Relaxed structures: P-3m1 PdTe2(0001) on P-62m SrAs(10-10)

11 cells of PdTe2(0001) on 3 of SrAs(10-10), with [14-50] along [1-213]; the film is strained by +2.4% and −3.6% in the plane and +1.2% along its normal. The learned potential PET-MAD placed the film on the substrate, for up to three pairs of terminations. DFT then relaxed up to 6 Å on each side of the interface, with the rest of the substrate held and the rest of the film rigid, and the same atoms of each slab alone.

The interface (72 As, 33 Pd, 72 Sr and 66 Te atoms), relaxed in r2SCAN+rVV10:
243
Lattice="6.2422 8.2628 0 -12.4844 8.2628 0 0 0 56" pbc="T T F"
Sr -3.121 2.33 7.017
Sr -9.363 10.593 7.017
Sr -3.121 10.593 7.017
As -11.238 8.291 7.109
As -7.496 8.29 7.104
As -4.996 8.291 7.109
As -1.254 8.29 7.104
As 1.247 8.291 7.109
As 4.988 8.29 7.104
Sr -6.241 5.605 7.245
Sr 0.001 5.605 7.245
Sr -6.241 13.867 7.245
As -4.375 4.143 9.303
As -1.864 4.144 9.3
As 1.867 4.143 9.303
As -8.106 12.407 9.3
As -4.375 12.405 9.303
As -1.864 12.407 9.3
Sr -9.364 7.087 9.397
Sr -3.121 7.087 9.397
Sr 3.121 7.087 9.397
Sr -0.003 1.588 9.457
Sr -6.246 9.851 9.457
Sr -0.003 9.851 9.457
Sr -6.242 5.413 11.61
Sr 0 5.413 11.61
Sr -6.242 13.676 11.61
As -11.208 8.263 11.774
As -7.519 8.263 11.774
As -4.966 8.263 11.774
As -1.277 8.263 11.774
As 1.277 8.263 11.774
As 4.966 8.263 11.774
Sr -3.121 2.665 11.93
Sr -9.363 10.927 11.93
Sr -3.121 10.927 11.93
Sr -9.363 6.796 14.004
Sr -3.121 6.796 14.004
Sr 3.121 6.796 14.004
As -4.966 4.131 14.16
As -1.277 4.131 14.16
As 1.277 4.131 14.16
As -7.519 12.394 14.16
As -4.966 12.394 14.16
As -1.277 12.394 14.16
Sr 0 1.282 14.325
Sr -6.242 9.545 14.325
Sr 0 9.545 14.325
Sr -3.121 2.934 16.545
Sr -6.242 5.699 16.545
Sr 0 5.699 16.545
As -10.609 8.263 16.545
As -8.118 8.263 16.545
As -4.367 8.263 16.545
As -1.875 8.263 16.545
As 1.875 8.263 16.545
As 4.367 8.263 16.545
Sr -9.363 11.196 16.545
Sr -3.121 11.196 16.545
Sr -6.242 13.962 16.545
Sr 0 1.282 18.765
Sr -6.242 9.545 18.765
Sr 0 9.545 18.765
As -4.966 4.131 18.93
As -1.277 4.131 18.93
As 1.277 4.131 18.93
As -7.519 12.394 18.93
As -4.966 12.394 18.93
As -1.277 12.394 18.93
Sr -9.363 6.796 19.085
Sr -3.121 6.796 19.085
Sr 3.121 6.796 19.085
Sr -3.121 2.665 21.16
Sr -9.363 10.927 21.16
Sr -3.121 10.927 21.16
As -11.208 8.263 21.315
As -7.519 8.263 21.315
As -4.966 8.263 21.315
As -1.277 8.263 21.315
As 1.277 8.263 21.315
As 4.966 8.263 21.315
Sr -6.242 5.413 21.48
Sr 0 5.413 21.48
Sr -6.242 13.676 21.48
Sr 0 1.568 23.701
As -4.367 4.131 23.701
As -1.875 4.131 23.701
As 1.875 4.131 23.701
Sr -9.363 7.065 23.701
Sr -3.121 7.065 23.701
Sr 3.121 7.065 23.701
Sr -6.242 9.83 23.701
Sr 0 9.83 23.701
As -8.118 12.394 23.701
As -4.367 12.394 23.701
As -1.875 12.394 23.701
Sr -6.242 5.413 25.921
Sr 0 5.413 25.921
Sr -6.242 13.676 25.921
As -11.208 8.263 26.086
As -7.519 8.263 26.086
As -4.966 8.263 26.086
As -1.277 8.263 26.086
As 1.277 8.263 26.086
As 4.966 8.263 26.086
Sr -3.121 2.665 26.241
Sr -9.363 10.927 26.241
Sr -3.121 10.927 26.241
Sr -9.363 6.796 28.316
Sr -3.121 6.796 28.316
Sr 3.121 6.796 28.316
As -4.966 4.131 28.471
As -1.277 4.131 28.471
As 1.277 4.131 28.471
As -7.519 12.394 28.471
As -4.966 12.394 28.471
As -1.277 12.394 28.471
Sr 0 1.282 28.636
Sr -6.242 9.545 28.636
Sr 0 9.545 28.636
Sr -3.199 2.853 30.841
Sr -0.043 5.719 30.766
Sr -6.245 5.772 30.805
Sr -3.09 11.182 30.804
Sr -6.179 14.066 30.753
As 1.811 8.22 30.888
As 4.308 8.209 30.872
As -10.586 8.315 30.868
As -8.069 8.299 30.899
As -4.349 8.251 30.87
As -1.863 8.25 30.851
Sr -9.302 11.141 30.863
As 1.156 3.878 33.024
As -4.804 12.53 32.966
As -1.287 3.992 33.057
As -5.051 4.088 33.127
Sr -0.163 1.141 33.179
Sr 2.966 6.395 33.167
Sr -0.114 9.484 33.164
Sr -5.92 9.681 33.185
As -1.234 12.382 33.17
As -7.282 12.45 33.202
Sr -3.017 6.615 33.334
Sr -9.308 6.897 33.43
Te -0.486 6.86 35.502
Te -1.876 2.91 35.626
Te 2.243 3.723 35.612
Te -3.481 9.503 35.657
Te -11.371 8.062 35.813
Te -7.515 8.847 35.839
Te -6.384 12.599 35.833
Te -2.224 13.129 35.804
Te -4.731 5.85 35.876
Te 3.444 7.578 35.989
Te 0.599 10.325 36.122
Pd 0.447 2.171 37.035
Pd -2.392 5.147 37.065
Pd 1.624 5.914 37.107
Pd -9.187 7.288 37.223
Pd -5.248 8.1 37.237
Pd -1.235 8.809 37.246
Pd -4.06 11.725 37.207
Pd -8.052 11.105 37.271
Pd -6.885 14.878 37.262
Pd -6.329 4.312 37.36
Pd 2.769 9.65 37.455
Te -0.162 4.394 38.39
Te 3.829 5.08 38.527
Te -3.035 7.301 38.515
Te -4.642 13.987 38.527
Te -7.009 6.605 38.632
Te -9.854 9.683 38.623
Te -4.061 3.624 38.714
Te 0.918 7.985 38.723
Te 5.049 8.963 38.653
Te -5.767 10.34 38.704
Te -1.801 10.993 38.707
Te -1.875 2.826 41.052
Te 2.098 3.577 41.052
Te -4.712 5.831 41.052
Te -0.74 6.582 41.052
Te 3.232 7.333 41.052
Te -11.522 8.084 41.052
Te -7.549 8.835 41.052
Te -3.577 9.586 41.052
Te 0.395 10.338 41.052
Te -6.414 12.591 41.052
Te -2.442 13.342 41.052
Pd 0.348 2.075 42.439
Pd -6.462 4.329 42.439
Pd -2.489 5.08 42.439
Pd 1.483 5.831 42.439
Pd -9.299 7.333 42.439
Pd -5.327 8.084 42.439
Pd -1.354 8.835 42.439
Pd 2.618 9.587 42.439
Pd -8.164 11.089 42.439
Pd -4.192 11.84 42.439
Pd -7.029 14.845 42.439
Te -4.237 3.576 43.825
Te -0.265 4.327 43.825
Te 3.708 5.079 43.825
Te -7.074 6.581 43.825
Te -3.102 7.332 43.825
Te 0.87 8.083 43.825
Te 4.842 8.834 43.825
Te -9.912 9.585 43.825
Te -5.94 10.337 43.825
Te -1.967 11.088 43.825
Te -4.805 14.092 43.825
Te -2.032 2.797 46.29
Te 1.94 3.548 46.29
Te -4.87 5.801 46.29
Te -0.897 6.553 46.29
Te 3.075 7.304 46.29
Te -11.68 8.055 46.29
Te -7.707 8.806 46.29
Te -3.735 9.557 46.29
Te 0.238 10.309 46.29
Te -6.572 12.562 46.29
Te -2.6 13.313 46.29
Pd 0.187 2.042 47.654
Pd -2.65 5.046 47.654
Pd 1.322 5.797 47.654
Pd -9.46 7.3 47.654
Pd -5.488 8.051 47.654
Pd -1.515 8.802 47.654
Pd 2.457 9.553 47.654
Pd -8.325 11.056 47.654
Pd -4.353 11.807 47.654
Pd -0.381 12.558 47.654
Pd -7.19 14.811 47.654
Te -4.406 3.537 49.04
Te -0.434 4.288 49.04
Te 3.538 5.039 49.04
Te -7.244 6.542 49.04
Te -3.271 7.293 49.04
Te 0.701 8.044 49.04
Te 4.673 8.795 49.04
Te -10.081 9.546 49.04
Te -6.109 10.297 49.04
Te -2.136 11.049 49.04
Te -4.974 14.053 49.04

The strained slab of P-3m1 PdTe2(0001) alone (33 Pd and 66 Te atoms), relaxed in r2SCAN+rVV10:
99
Lattice="6.2422 8.2628 0 -12.4844 8.2628 0 0 0 26.88" pbc="T T F"
Te -1.733 2.852 6.84
Te 2.24 3.602 6.842
Te -4.57 5.854 6.841
Te -0.599 6.606 6.841
Te 3.374 7.357 6.84
Te -11.381 8.109 6.84
Te -7.407 8.86 6.842
Te -3.436 9.612 6.841
Te 0.536 10.363 6.84
Te -6.273 12.616 6.841
Te -2.301 13.368 6.842
Pd 0.483 2.091 8.225
Pd -6.326 4.345 8.226
Pd -2.354 5.096 8.226
Pd 1.618 5.846 8.225
Pd -9.165 7.35 8.226
Pd -5.191 8.101 8.225
Pd -1.219 8.852 8.226
Pd 2.753 9.605 8.225
Pd -8.028 11.106 8.226
Pd -4.056 11.857 8.226
Pd -6.894 14.862 8.225
Te -4.106 3.589 9.585
Te -0.133 4.339 9.585
Te 3.839 5.09 9.585
Te -6.943 6.594 9.585
Te -2.97 7.345 9.584
Te 1.002 8.095 9.584
Te 4.973 8.846 9.584
Te -9.781 9.598 9.584
Te -5.808 10.349 9.585
Te -1.837 11.099 9.585
Te -4.674 14.104 9.585
Te -1.906 2.824 12.052
Te 2.066 3.575 12.052
Te -4.744 5.828 12.052
Te -0.771 6.579 12.052
Te 3.201 7.331 12.052
Te -11.553 8.082 12.052
Te -7.581 8.833 12.052
Te -3.609 9.584 12.052
Te 0.364 10.335 12.052
Te -6.446 12.589 12.052
Te -2.474 13.34 12.052
Pd 0.316 2.073 13.439
Pd -6.493 4.326 13.439
Pd -2.521 5.077 13.439
Pd 1.451 5.828 13.439
Pd -9.331 7.331 13.439
Pd -5.358 8.082 13.439
Pd -1.386 8.833 13.439
Pd 2.586 9.584 13.439
Pd -8.196 11.087 13.439
Pd -4.223 11.838 13.439
Pd -7.061 14.842 13.439
Te -4.269 3.574 14.825
Te -0.296 4.325 14.825
Te 3.676 5.076 14.825
Te -7.106 6.578 14.825
Te -3.134 7.33 14.825
Te 0.838 8.081 14.825
Te 4.811 8.832 14.825
Te -9.944 9.583 14.825
Te -5.971 10.334 14.825
Te -1.999 11.085 14.825
Te -4.836 14.09 14.825
Te -2.064 2.794 17.29
Te 1.908 3.546 17.29
Te -4.901 5.799 17.29
Te -0.929 6.55 17.29
Te 3.043 7.301 17.29
Te -11.711 8.053 17.29
Te -7.739 8.804 17.29
Te -3.767 9.555 17.29
Te 0.206 10.306 17.29
Te -6.604 12.56 17.29
Te -2.632 13.311 17.29
Pd 0.155 2.039 18.654
Pd -2.682 5.044 18.654
Pd 1.29 5.795 18.654
Pd -9.492 7.297 18.654
Pd -5.519 8.049 18.654
Pd -1.547 8.8 18.654
Pd 2.425 9.551 18.654
Pd -8.357 11.053 18.654
Pd -4.385 11.804 18.654
Pd -0.412 12.556 18.654
Pd -7.222 14.809 18.654
Te -4.438 3.535 20.04
Te -0.466 4.286 20.04
Te 3.507 5.037 20.04
Te -7.275 6.539 20.04
Te -3.303 7.29 20.04
Te 0.669 8.042 20.04
Te 4.642 8.793 20.04
Te -10.113 9.544 20.04
Te -6.14 10.295 20.04
Te -2.168 11.046 20.04
Te -5.006 14.051 20.04
